Relaxed surfaces of Hg3ZnS4 (P-43m)

Miller indices refer to the conventional cell with roughly a = 5.9 Å. A slab's termination, or an adsorbate's site, needn't be the most stable one. Unless it was free, the lattice is the bulk crystal's, which may come from another functional.

A (100) slab (6 Hg, 8 S and 2 Zn atoms), relaxed in r2SCAN+rVV10:
16
Lattice="5.7574 0 0 0 5.7574 0 0 0 25.6548" pbc="T T F"
Hg 0 2.879 8.257
S 4.243 1.129 8.503
S 1.515 4.628 8.503
Zn 0 0 9.94
Hg 2.879 2.879 9.888
S 1.35 1.364 11.297
S 4.407 4.394 11.297
Hg 2.879 0 12.827
Hg 0 2.879 12.827
S 4.407 1.364 14.358
S 1.35 4.394 14.358
Zn 0 0 15.715
Hg 2.879 2.879 15.767
S 1.515 1.129 17.152
S 4.243 4.628 17.152
Hg 0 2.879 17.397

A (100) slab with Hg4S4 beyond the crystal's formula (7 Hg, 8 S and 1 Zn atoms), relaxed in r2SCAN+rVV10:
16
Lattice="5.7574 0 0 0 5.7574 0 0 0 25.6548" pbc="T T F"
Hg 2.879 2.879 8.127
S 1.243 1.243 8.333
S 4.515 4.515 8.333
Hg 2.879 0 9.93
Hg 0 2.879 9.93
S 4.407 1.35 11.477
S 1.35 4.407 11.477
Zn 0 0 12.827
Hg 2.879 2.879 12.827
S 1.35 1.35 14.178
S 4.407 4.407 14.178
Hg 2.879 0 15.725
Hg 0 2.879 15.725
S 4.515 1.243 17.321
S 1.243 4.515 17.321
Hg 2.879 2.879 17.527

A (100) slab with Hg6S8 beyond the crystal's formula (12 Hg, 16 S and 2 Zn atoms), relaxed in r2SCAN+rVV10:
30
Lattice="5.7574 0 0 0 11.5148 0 0 0 25.6548" pbc="T T F"
Hg 2.879 8.636 8.161
S 4.483 6.968 8.349
S 1.274 10.304 8.349
S 3.648 2.177 8.534
S 2.109 3.581 8.534
Hg 2.837 0.149 9.948
Hg 2.921 5.608 9.948
Hg 0 8.636 9.889
Hg 0 2.879 9.97
S 1.389 7.094 11.404
S 4.368 10.178 11.404
S 1.282 1.335 11.56
S 4.476 4.423 11.56
Hg 2.879 2.879 12.827
Zn 0 5.863 12.827
Hg 2.879 8.636 12.827
Zn 0 11.409 12.827
S 4.476 1.335 14.094
S 1.282 4.423 14.094
S 4.368 7.094 14.251
S 1.389 10.178 14.251
Hg 2.921 0.149 15.707
Hg 0 2.879 15.685
Hg 2.837 5.608 15.707
Hg 0 8.636 15.766
S 2.109 2.177 17.121
S 3.648 3.581 17.121
S 1.274 6.968 17.306
S 4.483 10.304 17.306
Hg 2.879 8.636 17.494

A (100) slab with Hg10S8 beyond the crystal's formula (16 Hg, 16 S and 2 Zn atoms), relaxed in r2SCAN+rVV10:
34
Lattice="5.7574 0 0 0 11.5148 0 0 0 31.4122" pbc="T T F"
Hg 2.879 0 8.416
Hg 2.883 2.872 10.981
Hg 2.875 8.643 10.981
S 4.535 1.252 11.236
S 1.245 4.509 11.193
S 4.512 7.006 11.193
S 1.222 10.263 11.236
Hg 2.879 0 12.804
Hg 0.017 2.895 12.824
Hg 2.879 5.757 12.786
Hg 5.74 8.619 12.824
S 1.355 1.35 14.36
S 4.403 4.417 14.352
S 1.354 7.098 14.352
S 4.402 10.165 14.36
Zn 0 0 15.706
Hg 2.879 2.885 15.706
Zn 0 5.757 15.706
Hg 2.879 8.63 15.706
S 4.402 1.35 17.052
S 1.354 4.417 17.06
S 4.403 7.098 17.06
S 1.355 10.165 17.052
Hg 2.879 0 18.608
Hg 5.74 2.895 18.588
Hg 2.879 5.757 18.626
Hg 0.017 8.619 18.588
S 1.222 1.252 20.176
S 4.512 4.509 20.22
S 1.245 7.006 20.22
S 4.535 10.263 20.176
Hg 2.875 2.872 20.431
Hg 2.883 8.643 20.431
Hg 2.879 0 22.996

A (100) slab with Hg4 beyond the crystal's formula (16 Hg, 16 S and 4 Zn atoms), relaxed in r2SCAN+rVV10:
36
Lattice="5.7574 0 0 0 11.5148 0 0 0 31.4122" pbc="T T F"
Hg 0 8.636 8.014
Hg 2.879 8.636 8.844
Hg 2.879 5.821 11.09
Hg 2.878 11.451 11.09
S 1.143 1.474 11.333
S 4.615 4.283 11.333
S 1.093 7.285 11.437
S 4.664 9.987 11.437
Hg 2.879 2.879 12.678
Zn 0.02 0.018 12.837
Zn 5.738 5.739 12.837
Hg 2.879 8.636 12.823
S 4.391 1.381 14.148
S 1.367 4.377 14.148
S 4.386 7.088 14.201
S 1.371 10.184 14.201
Hg 2.879 0.065 15.706
Hg 0 2.879 15.706
Hg 2.879 5.693 15.706
Hg 0 8.636 15.706
S 1.371 7.088 17.212
S 4.386 10.184 17.212
S 1.367 1.381 17.265
S 4.391 4.377 17.265
Zn 5.738 0.018 18.575
Zn 0.02 5.739 18.575
Hg 2.879 8.636 18.589
Hg 2.879 2.879 18.735
S 4.664 7.285 19.975
S 1.093 9.987 19.975
S 4.615 1.474 20.079
S 1.143 4.283 20.079
Hg 2.878 5.821 20.322
Hg 2.879 11.451 20.322
Hg 2.879 8.636 22.568
Hg 0 8.636 23.398

A (110) slab (9 Hg, 12 S and 3 Zn atoms), relaxed in r2SCAN+rVV10:
24
Lattice="5.7574 0 0 0 8.1422 0 0 0 26.3533" pbc="T T F"
S 1.058 4.15 6.921
Hg 2.813 2.94 7.75
S 4.17 5.889 8.829
Zn 5.727 4.065 8.894
S 4.57 1.972 9.032
Hg 5.7 7.393 9.763
Hg 3.071 2.231 11.022
S 1.299 4.06 10.95
Hg 2.99 5.975 11.086
S 1.505 0.054 11.338
S 4.388 1.877 13.177
Hg 0.122 3.985 13.177
S 4.45 6.19 13.177
Zn 0.046 8.133 13.177
S 1.505 0.054 15.016
Hg 3.071 2.231 15.331
Hg 2.99 5.975 15.267
S 1.299 4.06 15.403
Hg 5.7 7.393 16.59
S 4.57 1.972 17.321
Zn 5.727 4.065 17.46
S 4.17 5.889 17.524
Hg 2.813 2.94 18.604
S 1.058 4.15 19.432

A (100) slab (12 Hg, 16 S and 4 Zn atoms), relaxed in r2SCAN+rVV10 with the first 10 atoms held:
32
Lattice="5.7574 0 0 0 5.7574 0 0 0 37.1696" pbc="T T F"
Zn 0 0 15.706
Hg 2.879 2.879 15.706
S 1.349 1.349 17.055
S 4.408 4.408 17.055
Hg 2.879 0 18.585
Hg 0 2.879 18.585
S 4.408 1.349 20.114
S 1.349 4.408 20.114
Zn 0 0 21.464
Hg 2.879 2.879 21.464
Hg 2.879 0 8.257
S 4.63 1.515 8.501
S 1.128 4.243 8.501
Zn 0 0 9.94
Hg 2.879 2.879 9.886
S 1.392 1.325 11.298
S 4.366 4.433 11.298
Hg 0 2.879 12.74
Hg 2.879 0 12.913
S 4.436 1.376 14.355
S 1.321 4.382 14.355
S 1.376 1.321 22.814
S 4.382 4.436 22.814
Hg 0 2.879 24.256
Hg 2.879 0 24.43
S 4.433 1.392 25.872
S 1.325 4.366 25.872
Zn 0 0 27.23
Hg 2.879 2.879 27.284
S 1.515 1.128 28.669
S 4.243 4.63 28.669
Hg 0 2.879 28.912

A (100) slab with C added as an adsorbate (1 C, 6 Hg, 8 S and 2 Zn atoms), relaxed in RPBE with the first 11 atoms held:
17
Lattice="5.9305 0 0 0 5.9305 0 0 0 26.0009" pbc="T T F"
Hg 2.965 0 7.003
S 4.732 1.526 7.31
S 1.199 4.405 7.31
Hg 2.965 2.965 8.732
Zn 0 0 8.788
S 1.417 1.383 10.18
S 4.514 4.548 10.18
Hg 0 2.965 11.706
Hg 2.965 0 11.795
S 4.548 1.417 13.321
S 1.383 4.514 13.321
C 1.921 3.7 14.661
Zn 3.303 2.239 15.114
Hg 0.332 3.439 16.046
S 1.875 0.833 16.368
Hg 3.322 5.104 17.117
S 4.467 3.073 17.555

A (100) slab with O added as an adsorbate (6 Hg, 1 O, 8 S and 2 Zn atoms), relaxed in RPBE with the first 11 atoms held:
17
Lattice="5.9305 0 0 0 5.9305 0 0 0 26.0009" pbc="T T F"
Hg 2.965 0 7.003
S 4.732 1.526 7.31
S 1.199 4.405 7.31
Hg 2.965 2.965 8.732
Zn 0 0 8.788
S 1.417 1.383 10.18
S 4.514 4.548 10.18
Hg 0 2.965 11.706
Hg 2.965 0 11.795
S 4.548 1.417 13.321
S 1.383 4.514 13.321
Hg 3.2 3.259 14.569
Zn 5.918 5.909 14.814
O 2.675 1.593 16.285
S 4.416 4.743 16.282
S 1.304 0.909 16.663
Hg 5.702 2.775 16.772

A (100) slab with O added as an adsorbate (6 Hg, 1 O, 8 S and 2 Zn atoms), relaxed in RPBE with the first 11 atoms held:
17
Lattice="5.9305 0 0 0 5.9305 0 0 0 26.0009" pbc="T T F"
Hg 2.965 0 7.003
S 4.732 1.526 7.31
S 1.199 4.405 7.31
Hg 2.965 2.965 8.732
Zn 0 0 8.788
S 1.417 1.383 10.18
S 4.514 4.548 10.18
Hg 0 2.965 11.706
Hg 2.965 0 11.795
S 4.548 1.417 13.321
S 1.383 4.514 13.321
Zn 0.048 0.025 14.679
Hg 3.055 3.004 14.797
S 4.247 4.946 16.082
S 1.613 1.135 16.167
Hg 0.224 2.77 17.038
O 4.878 4.337 17.504

A (100) slab (6 Hg, 8 S and 2 Zn atoms), relaxed in RPBE with the first 11 atoms held:
16
Lattice="5.9305 0 0 0 5.9305 0 0 0 26.0009" pbc="T T F"
Hg 2.965 0 7.003
S 4.732 1.526 7.31
S 1.199 4.405 7.31
Hg 2.965 2.965 8.732
Zn 0 0 8.788
S 1.417 1.383 10.18
S 4.514 4.548 10.18
Hg 0 2.965 11.706
Hg 2.965 0 11.795
S 4.548 1.417 13.321
S 1.383 4.514 13.321
Zn 0 0 14.716
Hg 2.966 2.968 14.766
S 1.524 1.201 16.19
S 4.402 4.734 16.191
Hg 5.927 2.966 16.495
